Relaxed structures: amorphous SiO2/HfO2 with an oxide layer of 50% Ag and 50% La

Each slab has the added oxide between SiO2 below and HfO2 above. Learned potentials melted, quenched and relaxed it. DFT then relaxed only its middle, for up to 12 steps.

A slab (Ag4Hf24La4O104Si24), relaxed in r2SCAN:
160
Lattice="10.5 0 0 0 10.5 0 0 0 29" pbc="T T F"
O 0.076 7.246 5.08
O 2.615 6.814 5.256
O 7.717 6.801 5.609
O 5.443 2.107 5.746
O 3.907 4.44 5.66
O 1.752 9.341 5.721
O 6.523 4.466 5.797
Si 1.427 7.761 5.831
O 3.986 0.092 5.906
O 5.176 6.732 5.898
Si 9.23 7.217 6.009
Si 3.738 6.014 6.088
O 6.92 10.473 6.092
Si 5.208 3.607 6.223
O 9.103 8.836 6.195
Si 5.449 0.635 6.426
Si 6.545 5.991 6.365
Si 2.524 10.424 6.653
O 1.488 1.186 6.879
Si 8.323 10.082 6.862
O 9.348 0.839 7.064
O 10.342 3.313 7.093
O 9.539 5.99 7.053
O 1.266 7.563 7.448
Si 0.108 1.765 7.574
O 3.376 6.123 7.673
O 5.057 3.62 7.84
Si 10.142 4.735 7.874
O 5.37 0.556 8.045
O 6.45 5.825 8.016
O 2.964 9.984 8.172
O 7.96 9.428 8.289
Si 2.001 6.512 8.444
O 1.083 5.178 8.484
Si 5.653 4.68 8.903
Si 4.172 0.146 9.051
O 0.523 1.753 9.12
O 9.235 4.5 9.194
Ag 6.628 8.069 9.351
O 4.448 9.2 9.8
O 6.801 4.097 9.879
O 2.581 7.152 9.854
O 4.393 4.898 9.961
O 3.837 1.291 10.092
Ag 8.032 0.087 10.25
Si 8.153 4.895 10.366
O 7.88 6.474 10.425
Si 0.962 2.267 10.587
O 2.118 3.435 10.576
Si 3.326 8.367 10.688
Ag 9.241 7.944 10.786
O 10.098 9.787 10.912
Si 3.474 4.2 11.135
O 10.056 2.676 11.2
O 2.103 9.118 11.342
O 5.841 0.38 11.493
O 1.493 1.069 11.534
Si 4.497 1.404 11.58
Si 0.866 10.081 11.841
O 4.358 2.973 11.888
O 8.518 4.457 11.886
Ag 0.63 5.92 12.042
O 4.433 8.282 11.972
O 3.027 5.235 12.285
Si 9.471 3.302 12.59
Si 5.09 9.747 12.563
O 3.905 0.44 12.781
O 0.229 4.026 13.343
O 8.68 2.19 13.41
O 0.553 9.832 13.39
O 5.917 9.432 13.85
La 4.224 6.85 14.176
La 2.349 3.651 14.363
O 4.779 4.442 14.371
O 3.114 8.838 14.526
O 1.826 1.362 15.136
La 8.108 0.834 15.171
O 5.997 2.089 15.178
Hf 1.362 9.534 15.21
O 2.206 5.807 15.323
Si 5.42 3.542 15.541
La 4.513 0.111 15.674
O 5.74 6.909 15.888
O 0.644 7.84 15.916
O 9.341 2.684 16.184
Si 1.003 6.333 16.32
O 6.62 4.416 16.368
O 10.108 5.505 16.384
O 10.155 10.496 16.357
O 6.549 9.991 16.485
O 4.171 3.38 16.573
Hf 0.668 1.865 16.66
O 1.589 3.605 16.844
O 2.611 9.896 16.814
Si 6.141 5.919 17.047
Hf 8.747 4.334 17.125
Hf 3.056 4.44 17.934
O 7.57 6.089 17.852
O 1.662 6.187 17.855
O 4.819 5.714 18.029
O 8.121 0.914 18.133
O 4.657 0.375 18.277
O 1.063 0.974 18.376
Hf 6.586 9.972 18.448
Hf 9.851 10.242 18.55
Hf 2.585 10.045 18.79
O 9.093 3.597 18.857
O 8.42 8.825 18.873
O 6.024 8.155 19.114
O 0.788 8.887 19.053
O 3.344 3.163 19.273
O 6.318 2.992 19.442
O 3.162 8.232 19.513
Hf 7.999 7.046 19.696
Hf 1.313 7.069 19.722
Hf 4.712 1.857 19.806
Hf 8.062 2.132 19.806
Hf 4.661 6.884 19.818
O 9.892 6.356 20.025
O 2.898 5.766 20.147
O 3.102 0.601 20.344
O 6.476 0.554 20.25
O 9.618 0.673 20.253
O 6.425 5.932 20.331
O 1.165 1.871 21.91
O 4.655 1.87 21.91
O 8.162 1.866 21.908
O 1.168 7.118 21.891
O 4.651 7.119 21.892
O 8.161 7.112 21.889
O 1.163 4.588 22.103
O 4.663 4.589 22.103
O 8.163 4.584 22.094
O 1.166 9.842 22.093
O 4.661 9.843 22.093
O 8.163 9.839 22.086
Hf 2.913 0.462 22.39
Hf 6.413 0.456 22.385
Hf 9.915 0.456 22.386
Hf 2.913 5.706 22.381
Hf 6.414 5.7 22.377
Hf 9.913 5.699 22.377
Hf 1.163 3.119 23.497
Hf 4.663 3.119 23.497
Hf 8.163 3.117 23.493
Hf 1.165 8.366 23.477
Hf 4.661 8.367 23.478
Hf 8.163 8.365 23.473
O 6.411 7.072 23.843
O 9.914 7.069 23.845
O 2.912 1.823 23.873
O 6.413 1.821 23.863
O 9.913 1.819 23.865
O 2.913 4.268 23.916
O 6.416 4.266 23.915
O 9.909 4.264 23.915
O 2.912 7.073 23.856
O 2.913 9.516 23.909
O 6.415 9.512 23.904
O 9.912 9.509 23.903

A slab (Ag4Hf24La4O104Si24), relaxed in r2SCAN:
160
Lattice="10.5 0 0 0 10.5 0 0 0 29" pbc="T T F"
O 3.533 9.895 5.204
O 1.272 0.677 5.293
O 3.287 2.171 5.26
O 9.991 2.781 5.647
O 3.229 7.18 5.553
Si 2.821 0.724 5.807
O 2.45 4.68 5.77
O 5.011 3.895 5.947
O 9.232 0.253 5.996
Si 0.002 1.269 6.054
O 7.404 2.807 6.103
Si 3.462 3.5 6.166
Si 3.416 8.642 6.234
Si 2.376 6.126 6.465
Si 8.826 3.444 6.574
O 0.836 6.633 6.627
O 8.62 5.064 6.673
Si 6.089 3.212 6.951
O 1.993 8.897 7.03
O 7.237 9.408 7.121
O 4.726 8.61 7.167
Si 8.752 9.887 7.295
O 3.221 0.674 7.413
O 6.768 6.92 7.367
O 9.786 8.64 7.468
O 0.48 1.343 7.613
Si 0.744 7.982 7.557
O 5.498 1.942 7.773
O 3.233 3.182 7.766
Si 7.53 5.58 7.789
Si 6.188 8.374 7.785
O 6.457 4.384 8.002
O 3.021 6.167 7.979
O 9.069 2.975 8.116
Si 3.953 1.817 8.315
O 8.807 0.345 8.614
Si 9.789 1.639 8.674
O 1.153 7.627 9.103
O 8.041 5.521 9.377
Si 2.633 6.919 9.399
O 6.196 8.669 9.354
O 3.721 8.068 9.778
O 3.837 1.761 9.896
O 10.427 1.897 10.092
Ag 2.426 10.364 10.248
Si 5.099 8.515 10.543
O 2.527 5.976 10.649
Si 7.552 4.677 10.772
O 6.12 3.969 10.976
O 8.624 3.471 11.189
Si 10.15 2.948 11.32
O 0.644 4.205 11.256
O 4.814 9.877 11.316
La 2.915 3.952 11.516
Ag 0.03 6.395 11.467
O 5.727 7.425 11.543
La 5.357 1.573 11.852
O 7.891 5.897 11.868
O 1.194 10.075 12.067
O 2.73 1.72 12.563
O 0.056 2.02 12.575
Si 6.846 6.922 12.617
Si 1.312 0.976 12.899
Ag 1.496 8.298 13.117
O 7.699 8.131 13.277
Ag 4.173 9.174 13.557
O 5.878 0.376 13.692
O 3.164 4.653 13.674
O 5.977 6.077 13.662
O 5.379 2.809 14.188
O 0.971 0.616 14.463
O 1.742 6.79 14.524
Si 8.347 8.601 14.736
O 8.981 10.122 14.674
Hf 5.252 4.737 14.846
Si 5.622 1.359 14.943
Si 2.444 5.397 14.953
O 9.465 2.255 15.208
O 9.538 7.611 15.162
Si 10.018 0.753 15.259
O 3.211 8.891 15.586
O 4.247 0.882 15.718
O 1.313 4.629 15.84
O 7.109 8.545 15.804
La 9.247 4.361 15.884
O 3.794 5.506 15.902
O 6.742 1.441 16.067
O 6.751 4.883 16.097
La 0.908 8.069 16.498
Si 3.789 10.045 16.494
O 0.018 0.332 16.792
O 10.278 6.076 17.467
O 2.626 10.488 17.604
O 0.037 3.187 17.727
Hf 6.769 8.409 17.712
O 4.927 9.625 17.654
O 5.409 3.282 17.821
O 7.856 6.682 17.84
O 2.581 3.089 17.875
O 7.971 3.35 17.865
O 2.343 6.626 17.886
Hf 1.22 1.532 18.003
Hf 6.721 1.695 18.027
Hf 1.353 4.858 18.035
O 7.674 10.264 17.978
Hf 6.513 5.072 18.182
O 5.37 6.976 18.175
O 10.222 8.512 18.845
Hf 9.302 6.661 19.236
O 5.134 1.315 19.338
Hf 4.013 3.18 19.296
Hf 3.746 6.604 19.295
O 10.375 1.279 19.439
Hf 9.285 3.218 19.406
Hf 9.101 10.102 19.36
Hf 3.788 10.309 19.369
O 5.045 4.941 19.596
O 10.447 4.922 19.647
O 2.544 1.367 19.783
O 7.884 1.556 19.814
O 2.597 4.861 19.778
O 7.869 4.955 19.804
O 7.791 8.437 19.798
O 3.042 8.472 19.811
O 3.796 3.184 21.456
O 9.049 3.179 21.472
O 3.797 6.686 21.452
O 9.048 6.681 21.473
O 3.795 10.187 21.456
O 9.047 10.177 21.47
O 1.268 6.684 21.649
O 1.271 3.184 21.654
O 6.523 3.187 21.661
O 6.525 6.689 21.661
O 1.268 10.181 21.651
O 6.521 10.19 21.662
Hf 2.388 1.433 21.937
Hf 2.387 4.936 21.936
Hf 2.387 8.434 21.934
Hf 7.639 1.437 21.956
Hf 7.64 4.937 21.957
Hf 7.639 8.44 21.955
Hf 5.049 3.188 23.044
Hf 5.049 6.689 23.041
Hf 5.048 10.189 23.044
Hf 10.306 10.18 23.05
Hf 10.308 3.181 23.051
Hf 10.307 6.682 23.051
O 3.758 1.44 23.412
O 9.016 1.431 23.425
O 3.756 4.941 23.411
O 9.012 4.929 23.43
O 3.756 8.438 23.408
O 9.012 8.437 23.428
O 0.958 1.43 23.469
O 6.199 1.44 23.479
O 0.955 4.935 23.469
O 6.196 4.939 23.474
O 0.956 8.429 23.469
O 6.196 8.44 23.475

A slab (Ag4Hf24La4O104Si24), relaxed in r2SCAN:
160
Lattice="10.5 0 0 0 10.5 0 0 0 29" pbc="T T F"
O 6.418 1.572 5.399
O 6.151 4.342 5.425
O 4.098 6.416 5.4
O 1.29 6.825 5.444
O 9.166 7.465 5.544
O 8.534 3.008 5.572
O 7.341 9.453 5.705
O 0.769 2.7 5.971
Si 6.956 3.012 5.968
O 10.021 4.987 6.033
Si 5.498 5.743 6.032
O 6.619 6.899 5.976
O 4.811 10.078 5.964
Si 2.75 7.057 6.139
Si 6.309 0.128 6.158
Si 10.364 6.546 6.174
Si 7.791 7.989 6.258
O 2.642 0.963 6.429
Si 9.867 3.431 6.379
O 2.774 8.665 6.37
Si 3.431 10.082 6.792
Si 2.055 2.389 6.927
O 3.116 3.634 6.947
O 5.06 5.32 7.538
O 2.64 6.227 7.532
O 6.863 2.955 7.601
O 6.517 0.387 7.743
O 10.346 6.828 7.785
Si 3.524 4.917 7.891
O 8.091 8.083 7.866
O 9.66 3.035 7.954
O 3.594 10.123 8.399
O 1.585 2.335 8.485
Si 6.589 1.735 8.628
Si 9.029 7.041 8.705
O 8.13 5.674 8.879
O 5.045 1.783 9.159
Si 0.121 2.452 9.162
O 3.36 4.543 9.423
Ag 6.682 8.748 9.406
Si 4.27 0.407 9.698
O 10.032 1.03 9.722
O 7.537 1.588 9.918
O 9.565 7.865 9.978
O 5.901 4.464 10.175
Si 7.284 5.302 10.254
O 0.2 3.429 10.436
O 5.311 9.916 10.389
Si 4.325 4.428 10.696
O 3.222 0.892 10.821
Si 8.793 0.962 10.793
Ag 4.264 7.992 10.878
O 8.302 4.333 11.043
O 0.009 5.849 11.074
O 6.884 6.655 11.08
Si 10.449 7.43 11.299
O 8.445 9.96 11.344
Si 9.908 4.405 11.467
O 4.2 3.131 11.574
O 3.956 5.673 11.65
O 1.414 8.034 11.552
O 8.952 1.856 12.091
Si 3.633 1.683 12.22
O 9.551 7.886 12.572
Si 6.628 6.796 12.744
O 3.519 9.123 12.731
La 6.741 2.827 12.754
Si 8.489 9.121 12.753
O 5.038 1.305 12.951
O 10.037 4.223 13.031
Si 2.233 8.261 13.017
O 7.129 8.312 13.033
O 2.327 1.887 13.1
O 7.259 5.452 13.333
Si 3.933 5.868 13.336
O 5.158 6.955 13.372
O 2.575 6.733 13.589
La 0.243 2.165 13.932
O 1.231 9 14.036
O 8.847 9.958 14.082
O 4.307 4.578 14.176
Ag 4.951 9.636 14.283
O 7.872 2.406 14.622
La 8.801 5.309 15.131
Hf 10.356 9.126 15.385
O 10.341 3.707 15.714
O 10.374 0.68 15.774
O 10.025 7.214 15.794
O 6.341 10.274 15.84
Hf 7.995 0.922 15.949
La 5.105 3.934 16.466
Ag 5.405 7.458 16.642
O 6.94 5.338 16.713
O 6.628 1.974 17.114
O 8.804 9.665 17.115
O 3.944 1.84 17.237
O 3.993 5.685 17.208
O 0.842 9.035 17.185
O 4.049 9.246 17.274
Hf 5.258 0.346 17.49
O 9.069 1.961 17.512
O 9.281 5.501 17.563
Hf 10.394 3.728 17.68
Hf 0.186 7.032 17.806
Hf 0.107 0.409 17.896
O 1.183 2.257 17.994
O 1.256 5.196 17.987
O 6.907 7.448 18.628
Hf 7.615 5.564 18.699
O 6.775 0.203 18.914
Hf 3.052 5.715 18.9
Hf 2.949 8.999 18.921
Hf 7.989 9.076 18.948
Hf 2.905 1.917 18.959
Hf 7.677 2.203 19.001
O 6.593 3.869 18.997
O 1.75 7.393 18.968
O 1.712 0.133 19.083
O 3.681 3.782 19.349
O 9.454 7.516 19.3
O 4.195 0.329 19.41
O 9.208 3.698 19.402
O 9.377 0.23 19.467
O 4.163 7.359 19.482
O 2.895 2.062 21.064
O 8.145 2.062 21.067
O 2.895 5.564 21.064
O 8.145 5.563 21.066
O 2.895 9.062 21.064
O 8.145 9.06 21.066
O 0.172 2.059 21.266
O 5.424 2.061 21.262
O 0.172 5.559 21.265
O 5.424 5.56 21.261
O 0.173 9.059 21.263
O 5.423 9.061 21.261
Hf 4.312 0.312 21.548
Hf 4.311 3.812 21.547
Hf 4.311 7.311 21.547
Hf 9.562 0.307 21.551
Hf 9.56 3.808 21.552
Hf 9.56 7.308 21.552
Hf 1.648 2.058 22.651
Hf 6.897 2.06 22.652
Hf 1.648 5.558 22.651
Hf 6.897 5.56 22.652
Hf 1.649 9.057 22.65
Hf 6.896 9.06 22.651
O 2.945 0.31 23.021
O 8.194 0.309 23.024
O 2.943 3.81 23.02
O 8.193 3.812 23.025
O 2.944 7.311 23.023
O 8.194 7.311 23.026
O 0.503 0.307 23.077
O 5.752 0.311 23.073
O 0.503 3.809 23.079
O 5.752 3.812 23.075
O 0.504 7.308 23.076
O 5.753 7.311 23.073

A slab (Ag4Hf24La4O104Si24), relaxed in r2SCAN:
160
Lattice="10.5 0 0 0 10.5 0 0 0 29" pbc="T T F"
O 5.259 4.156 5.346
O 2.559 4.74 5.277
O 4.433 6.752 5.291
O 10.474 4.151 5.614
Si 4.066 5.213 5.724
O 2.59 8.597 5.723
O 5.955 1.586 5.831
O 5.133 9.379 5.786
O 7.864 3.404 6.024
O 10.284 9.016 6.002
Si 4.122 8.143 6.13
Si 6.244 3.152 6.211
Si 1.242 4.993 6.228
O 0.971 6.608 6.26
O 7.634 10.082 6.288
Si 6.064 0.06 6.445
Si 1.165 8.214 6.431
Si 9.262 3.897 6.689
Si 8.955 9.348 6.927
O 3.843 5.244 7.323
O 9.126 5.378 7.33
O 8.441 7.936 7.501
O 4.256 7.725 7.728
O 5.896 3.523 7.757
O 1.379 4.453 7.78
O 5.434 0.229 7.945
O 9.848 2.943 7.903
O 1.408 8.662 7.964
O 6.817 6.023 8.104
O 9.446 10.3 8.141
Si 8.358 6.497 8.181
Si 3.867 6.323 8.517
Si 6.134 4.733 8.818
Si 0.545 3.571 8.877
O 7.837 1.535 9.174
Si 4.884 0.564 9.448
O 2.566 6.656 9.357
Si 1.624 7.987 9.447
Si 8.703 0.196 9.515
O 4.844 5.461 9.526
O 3.326 0.927 9.593
O 1.281 2.369 9.601
O 8.586 6.378 9.761
O 0.085 4.693 9.909
O 7.799 9.426 9.94
O 7.015 4.033 9.983
O 0.257 7.404 10.036
O 5.535 1.897 10.166
Si 7.043 2.435 10.249
O 5.257 9.825 10.409
Si 9.989 6.067 10.466
O 2.194 8.913 10.62
Si 2.342 1.721 10.663
O 9.632 0.66 10.774
Si 6.589 9.011 10.987
O 6.239 7.47 11.132
Ag 4.534 4.319 11.536
O 1.711 0.63 11.697
O 7.752 2.248 11.705
O 2.906 2.82 11.674
Si 9.312 1.716 11.975
O 10.235 3.045 11.955
O 9.903 5.803 12.051
Si 1.716 9.542 12.076
Ag 4.479 7.775 12.288
O 6.987 9.685 12.416
O 0.337 9.076 12.717
Ag 5.236 0.648 12.761
Si 10.139 4.401 12.874
O 2.957 9.122 13.123
O 5.184 2.807 13.278
O 9.213 1.107 13.45
O 0.927 4.539 13.844
La 8.811 9.201 13.826
O 8.86 4.256 13.873
La 3.01 2.929 14.18
La 7.084 2.634 14.407
O 2.361 0.874 14.662
Ag 0.203 1.301 15.085
Hf 3.158 9.612 15.116
O 7.501 0.295 15.309
O 4.891 0.118 15.625
O 8.567 7.773 15.638
La 10.1 4.731 15.831
O 4.304 8.011 15.795
O 4.801 3.164 16.019
O 1.196 3.117 16.221
O 1.679 8.809 16.176
Si 6.312 10.47 16.33
O 8.37 3.288 16.39
O 6.485 9.066 17.191
Si 4.697 3.782 17.465
O 4.369 5.389 17.465
Hf 4.819 7.477 17.525
Hf 8.289 7.959 17.525
O 2.698 0.801 17.692
O 6.567 0.982 17.661
O 10.018 6.56 17.721
O 9.885 9.281 17.681
O 6.724 6.582 17.822
Hf 1.049 8.055 17.837
O 9.961 1.601 18.033
Hf 1.513 2.373 18.036
Hf 8.018 2.465 18.13
O 2.834 7.117 18.114
O 6.096 3.635 18.371
O 3.401 3.435 18.473
O 1.036 4.254 18.814
O 4.629 9.109 18.972
O 8.47 4.11 19.177
Hf 2.929 5.42 19.236
O 8.088 9.265 19.347
Hf 9.913 10.489 19.326
Hf 6.67 5.347 19.388
O 1.302 9.317 19.356
Hf 6.349 10.276 19.378
Hf 3.074 10.445 19.404
Hf 10.026 5.421 19.473
O 4.763 1.047 19.925
O 8.145 1.25 19.856
O 1.288 1.31 19.889
O 4.793 6.188 19.865
O 1.214 6.529 19.907
O 8.288 6.529 19.906
O 2.996 0.029 21.52
O 6.494 0.03 21.52
O 9.997 0.03 21.52
O 2.994 5.28 21.518
O 6.495 5.281 21.519
O 9.997 5.28 21.517
O 2.995 2.555 21.712
O 6.495 2.556 21.714
O 9.993 2.556 21.712
O 2.994 7.807 21.71
O 6.495 7.807 21.713
O 9.995 7.806 21.712
Hf 1.244 1.44 22.002
Hf 4.745 1.44 22.003
Hf 8.244 1.441 22.003
Hf 1.244 6.691 22.001
Hf 4.744 6.692 22.001
Hf 8.244 6.692 22.001
Hf 2.995 4.026 23.101
Hf 6.495 4.027 23.102
Hf 9.995 4.027 23.102
Hf 2.995 9.276 23.102
Hf 6.496 9.277 23.104
Hf 9.996 9.276 23.104
O 1.246 0.071 23.477
O 4.745 0.07 23.478
O 8.245 0.069 23.477
O 1.244 2.879 23.525
O 4.745 2.88 23.528
O 8.244 2.879 23.53
O 1.244 5.321 23.475
O 4.744 5.321 23.475
O 8.247 5.32 23.475
O 1.245 8.129 23.526
O 4.744 8.129 23.527
O 8.245 8.128 23.529

A slab (Ag4Hf24La4O104Si24), relaxed in r2SCAN:
160
Lattice="10.5 0 0 0 10.5 0 0 0 29" pbc="T T F"
O 8.712 0.802 5.239
O 3.571 0.845 5.406
O 0.924 1.578 5.354
O 3.072 6.178 5.395
O 9.361 3.34 5.481
O 2.744 3.464 5.495
O 6.132 10.405 5.637
O 8.337 8.736 5.681
Si 9.87 1.815 5.819
O 0.664 5.128 5.803
Si 2.43 1.911 5.923
O 8.807 6.131 5.891
O 4.128 8.732 5.865
Si 2.249 4.91 6.043
Si 7.721 10.218 5.983
Si 9.651 4.77 6.225
Si 4.583 10.281 6.164
Si 3.612 7.319 6.451
Si 8.448 7.494 6.721
O 4.711 6.505 7.33
O 9.931 1.533 7.423
O 7.008 7.413 7.415
O 2.352 7.602 7.461
O 2.51 1.845 7.55
O 7.852 10.403 7.595
O 2.392 4.998 7.668
O 4.439 0.126 7.767
O 9.295 4.494 7.798
O 9.434 7.773 7.999
O 7.606 2.42 8.091
O 6.715 4.896 8.179
Si 6.062 6.389 8.19
Si 8.604 1.15 8.276
Si 2.115 6.365 8.5
Si 3.667 1.329 8.569
Si 7.96 3.932 8.55
O 4.771 2.489 8.945
O 0.594 6.128 9.01
Si 10.073 7.317 9.417
O 2.652 0.733 9.662
O 6.105 6.906 9.728
O 8.925 0.757 9.832
O 2.896 6.853 9.875
O 8.261 4.069 10.125
O 7.529 9.139 10.142
O 0.655 8.299 10.248
O 8.809 6.925 10.343
O 6.414 0.886 10.39
Si 5.338 2.057 10.5
Si 7.34 7.62 10.631
Si 7.757 0.099 10.816
Si 2.131 7.92 10.894
O 5.979 3.376 11.147
Ag 4.832 5.502 11.071
Si 2.899 0.406 11.206
O 3.038 9.248 11.238
O 4.197 1.378 11.48
Si 7.611 3.645 11.564
O 8.285 2.265 12.025
Ag 10.335 1.71 12.077
O 6.845 7.499 12.112
O 1.73 0.698 12.262
O 1.952 7.193 12.328
O 8.004 10.237 12.395
O 7.521 4.734 12.73
O 4.215 5.823 13.15
Si 2.916 6.635 13.581
La 6.429 6.407 13.991
Si 7.721 10.247 13.998
La 1.778 9.709 14.126
Ag 7.031 2.783 14.157
O 3.323 7.999 14.37
O 1.935 5.696 14.473
O 6.501 0.67 14.555
O 7.144 8.84 14.658
O 9.169 0.046 14.771
O 1.302 1.218 15.273
O 3.744 0.131 15.385
O 0.494 7.713 15.397
O 8.155 6.406 15.618
Si 0.975 6.163 15.698
O 6.457 4.46 15.765
O 10.36 5.038 15.967
Hf 5.558 9.91 15.993
Hf 10.029 1.415 16.146
O 8.696 2.826 16.08
O 4.15 2.936 16.406
La 8.878 8.385 16.415
Hf 8.524 4.746 16.602
Hf 2.811 1.404 16.698
O 5.26 7.968 16.7
Ag 2.784 8.346 16.667
Si 5.381 3.89 16.788
O 1.878 6.155 17.079
O 7.235 10.044 17.192
O 0.803 2.579 17.439
O 9.928 10.444 17.466
O 2.119 10.287 17.626
O 4.773 5.089 17.747
O 4.901 0.113 17.875
O 6.183 3.045 17.982
O 10.108 6.939 18.212
O 7.254 6.747 18.331
Hf 5.257 7.024 18.386
O 8.541 4.476 18.699
O 3.023 2.066 18.91
Hf 1.567 6.494 18.986
O 3.317 7.489 19.031
Hf 6.604 10.349 19.021
Hf 1.278 3.138 19.229
O 8.271 1.18 19.415
Hf 4.423 3.496 19.368
O 2.772 4.614 19.407
Hf 9.912 10.231 19.414
Hf 8.754 6.773 19.531
O 8.438 8.837 19.479
La 3.129 9.864 19.514
Hf 7.478 3.063 19.57
O 5.66 8.662 19.779
O 0.422 5.001 19.933
O 0.766 8.622 19.927
O 0.579 1.385 19.995
O 5.776 1.662 19.996
O 6.001 4.66 20.039
O 4.395 3.222 21.58
O 9.65 3.24 21.58
O 4.401 6.711 21.586
O 9.653 6.739 21.578
O 4.394 10.234 21.589
O 9.647 10.228 21.588
O 1.672 3.233 21.782
O 6.924 3.231 21.768
O 1.68 6.734 21.779
O 6.926 6.727 21.769
O 1.673 10.23 21.794
O 6.919 10.232 21.784
Hf 0.561 1.483 22.072
Hf 5.803 1.482 22.07
Hf 0.56 4.986 22.065
Hf 5.804 4.977 22.064
Hf 0.56 8.48 22.077
Hf 5.812 8.476 22.067
Hf 3.144 3.229 23.169
Hf 8.389 3.235 23.16
Hf 3.143 6.725 23.171
Hf 8.394 6.731 23.16
Hf 3.145 10.229 23.178
Hf 8.392 10.232 23.168
O 4.434 1.482 23.546
O 9.68 1.489 23.534
O 4.434 4.968 23.54
O 9.681 4.989 23.531
O 4.436 8.473 23.534
O 9.683 8.482 23.544
O 1.993 1.483 23.602
O 7.241 1.488 23.593
O 1.991 4.983 23.598
O 7.239 4.982 23.59
O 1.995 8.475 23.608
O 7.245 8.478 23.592

A slab (Ag4Hf24La4O104Si24), relaxed in r2SCAN:
160
Lattice="10.5 0 0 0 10.5 0 0 0 29" pbc="T T F"
O 4.519 5.859 5.175
O 6.736 7.377 5.314
O 4.384 8.617 5.276
O 4.951 3.143 5.509
O 5.227 0.574 5.711
O 8.844 5.83 5.652
Si 5.155 7.275 5.698
O 8.979 3.137 5.851
O 2.621 10.382 5.963
O 0.638 4.596 6.108
Si 4.517 4.554 6.166
Si 8.043 7.101 6.248
Si 4.161 9.939 6.183
O 9.036 8.365 6.31
O 8.569 0.456 6.357
O 1.422 2.11 6.418
Si 9.541 4.578 6.367
Si 5.426 1.963 6.526
Si 8.461 1.982 6.873
O 3.075 4.313 6.859
Si 1.598 0.597 6.999
Si 1.624 3.633 6.973
O 6.899 2.22 7.092
Si 9.264 9.726 7.147
O 0.322 10.137 7.192
O 5.689 4.797 7.273
O 5.017 7.252 7.324
O 7.51 6.721 7.746
O 4.37 9.854 7.822
O 4.508 1.939 7.88
O 9.303 4.631 8.001
Si 6.006 6.187 8.045
O 9.339 2.092 8.254
O 2.257 0.732 8.478
O 1.1 3.578 8.526
O 8.564 9.489 8.614
Si 3.866 0.668 8.664
Si 10.008 3.449 8.886
O 5.739 6.05 9.599
Ag 6.885 2.398 9.653
O 4.353 0.65 10.161
O 6.967 0.174 10.349
Si 8.38 9.708 10.258
O 9.735 3.582 10.444
Ag 8.348 6.167 10.528
O 6.896 4.116 10.932
O 4.18 4.41 10.91
Si 5.652 5.152 10.987
O 8.017 8.311 10.964
O 9.594 10.465 10.995
Si 5.521 0.075 11.148
O 1.534 4.235 11.426
O 5.187 9.169 11.727
Si 0.02 3.86 11.862
Si 3.033 3.983 11.956
O 5.819 6.104 12.24
O 5.492 1.216 12.35
O 3.125 2.386 12.291
O 9.818 5.233 12.425
Ag 7.652 2.522 12.488
O 10.318 2.662 12.894
La 6.667 8.02 12.981
La 10.386 0.27 13.154
Si 4.251 1.724 13.252
O 7.9 0.255 13.357
O 3.241 4.748 13.36
Si 9.967 6.129 13.775
O 9.041 7.449 13.786
O 3.485 0.553 14.045
O 1.036 6.536 13.968
O 4.854 2.863 14.257
O 1.889 8.979 14.381
Si 4.111 4.303 14.653
O 4.551 8.722 14.718
Si 3.291 9.701 14.901
Si 7.931 0.322 14.959
O 5.167 5.434 15.049
O 9.487 5.411 15.157
Si 1.546 7.525 15.16
O 9.072 9.723 15.335
O 0.463 1.208 15.391
O 8.207 1.897 15.423
O 6.831 7.594 15.504
O 3.096 3.991 15.874
O 2.857 7.015 15.925
O 6.648 0.091 15.954
La 10.389 3.248 16.043
Hf 4.895 7.16 16.017
Hf 8.743 7.398 15.968
O 0.338 7.832 16.207
O 2.946 10.034 16.469
Hf 6.805 1.997 16.971
La 0.125 10.238 17.166
O 5.579 3.503 17.338
O 8.231 3.438 17.579
O 8.291 6.202 17.567
O 8.541 8.703 17.646
O 5.125 8.524 17.678
Hf 3.623 4.074 17.786
O 5.007 5.88 17.801
O 1.492 4.235 17.95
Hf 6.804 9.691 18.005
O 5.481 0.77 18.086
O 3.224 2.1 18.065
O 10.41 1.929 18.151
Hf 3.632 0.023 18.262
Hf 6.876 4.965 18.256
O 7.945 0.94 18.376
O 1.779 0.326 19.023
Ag 1.526 8.302 19.159
Hf 1.576 2.291 19.316
O 3.045 6.458 19.277
Hf 8.748 2.532 19.38
Hf 4.896 7.375 19.428
Hf 8.681 7.497 19.415
O 10.175 6.236 19.531
Hf 1.407 5.399 19.616
O 6.743 6.409 19.652
O 7.12 3.681 19.827
O 6.791 8.923 19.811
O 10.03 8.97 19.847
O 3.701 9.099 19.776
O 2.982 3.842 19.896
O 10.438 3.598 19.983
O 1.552 2.37 21.544
O 5.045 2.368 21.546
O 8.539 2.368 21.546
O 1.549 7.626 21.52
O 5.042 7.622 21.524
O 8.54 7.623 21.52
O 1.549 4.897 21.729
O 5.044 4.894 21.74
O 8.545 4.894 21.735
O 1.551 10.153 21.718
O 5.054 10.151 21.721
O 8.549 10.152 21.718
Hf 3.296 3.779 22.032
Hf 6.794 3.78 22.033
Hf 10.297 3.782 22.027
Hf 3.3 9.034 21.999
Hf 6.799 9.033 22.002
Hf 10.3 9.037 21.998
Hf 1.552 1.112 23.122
Hf 5.051 1.112 23.125
Hf 8.549 1.112 23.123
Hf 1.548 6.375 23.108
Hf 5.045 6.375 23.116
Hf 8.546 6.374 23.11
O 3.298 2.406 23.506
O 6.794 2.409 23.507
O 10.298 2.408 23.497
O 10.299 5.227 23.544
O 3.294 7.666 23.477
O 6.794 7.667 23.478
O 10.296 7.666 23.47
O 3.302 10.463 23.536
O 6.803 10.463 23.541
O 10.301 10.464 23.536
O 3.293 5.224 23.552
O 6.796 5.227 23.55
